Relaxed point defects in Zr3Al3C (Fd-3m)

Each is one defect in a periodic cell, named by the atoms that it adds and removes. Nearby atoms may have rearranged, and its site needn't be the most stable one. Unless it was free, the lattice is the bulk crystal's, which may come from another functional.

One interstitial C atom (Al36C13Zr36), relaxed in r2SCAN with the lattice free:
85
Lattice="-6.2032 0 6.2032 0 0 12.4064 0 18.5905 -31.0159" pbc="T T T"
C -1.543 17.045 -26.376
Zr -1.543 17.045 -24.096
Al -0.007 15.477 -21.709
Al -2.599 16.002 -21.229
Al -0.487 18.089 -21.229
Zr -1.543 13.127 -20.173
Zr -5.467 17.045 -20.173
Al -0.487 16.002 -19.117
Al -2.599 18.089 -19.117
Al -3.08 15.477 -18.636
Al -5.668 14.949 -18.094
Zr -0.754 13.958 -17.072
Zr -4.645 17.825 -17.071
Zr -1.543 17.045 -16.249
Al -3.622 14.949 -16.048
Al -3.099 12.364 -15.526
Al -0.491 11.897 -15.022
Zr -1.543 14.771 -13.97
Zr -3.823 17.045 -13.97
Zr -4.645 13.958 -13.18
Al -0.497 9.785 -12.924
Al -2.595 11.897 -12.917
Al -3.095 9.298 -12.418
C -6.2 12.398 -12.423
C -3.139 15.449 -12.373
Zr -0.742 7.75 -10.868
Zr -4.645 11.679 -10.868
Zr -2.332 13.958 -10.867
Zr -4.645 16.266 -10.868
Zr -1.548 10.846 -10.067
Al -3.595 8.798 -9.818
C -6.15 15.449 -9.363
Al -6.194 9.298 -9.318
C -3.09 12.398 -9.313
Al -0.497 5.715 -8.813
Zr -4.644 13.958 -8.556
Zr -1.543 8.573 -7.766
Zr -3.844 10.846 -7.771
Zr -4.645 7.75 -6.965
Al -2.589 5.715 -6.72
C -3.095 9.303 -6.214
Al -6.19 12.364 -6.211
Al -3.595 12.884 -5.714
Zr -1.538 10.846 -5.465
Zr -2.344 7.75 -4.665
Zr -4.645 10.033 -4.665
Zr -1.538 4.655 -3.864
Al -5.694 12.884 -3.616
C -3.095 6.198 -3.116
C -6.194 9.303 -3.116
Al -2.589 9.785 -2.609
Zr -4.645 7.75 -2.364
Zr -1.543 2.373 -1.563
Zr -3.844 4.655 -1.559
Zr -1.543 6.927 -1.563
Zr -5.445 10.846 -1.559
Al -0.007 0.023 -0.027
C -3.09 3.103 -0.017
Al -6.194 6.202 -0.011
Al -3.595 6.702 0.488
Al -5.695 8.798 0.488
Zr -1.548 4.655 0.738
Zr -2.332 1.542 1.538
Zr -4.645 3.822 1.538
Al -5.695 6.702 2.588
C -6.2 3.103 3.093
Al -3.095 6.202 3.088
Al -2.595 3.603 3.587
Zr -4.645 1.542 3.851
Zr -1.543 0.729 4.64
Zr -5.445 4.655 4.635
Al -0.491 3.603 5.692
Al -3.099 3.137 6.196
C -6.194 6.198 6.192
Al -3.622 0.551 6.718
Al -5.694 2.616 6.692
Zr -0.754 1.542 7.742
Zr -4.645 5.467 7.741
Al -5.668 0.551 8.765
Al -3.595 2.616 8.791
Al -3.08 0.023 9.307
Al -6.19 3.137 9.287
Zr -4.644 1.542 11.632
C -6.15 0.051 12.439
C -3.139 0.051 15.45
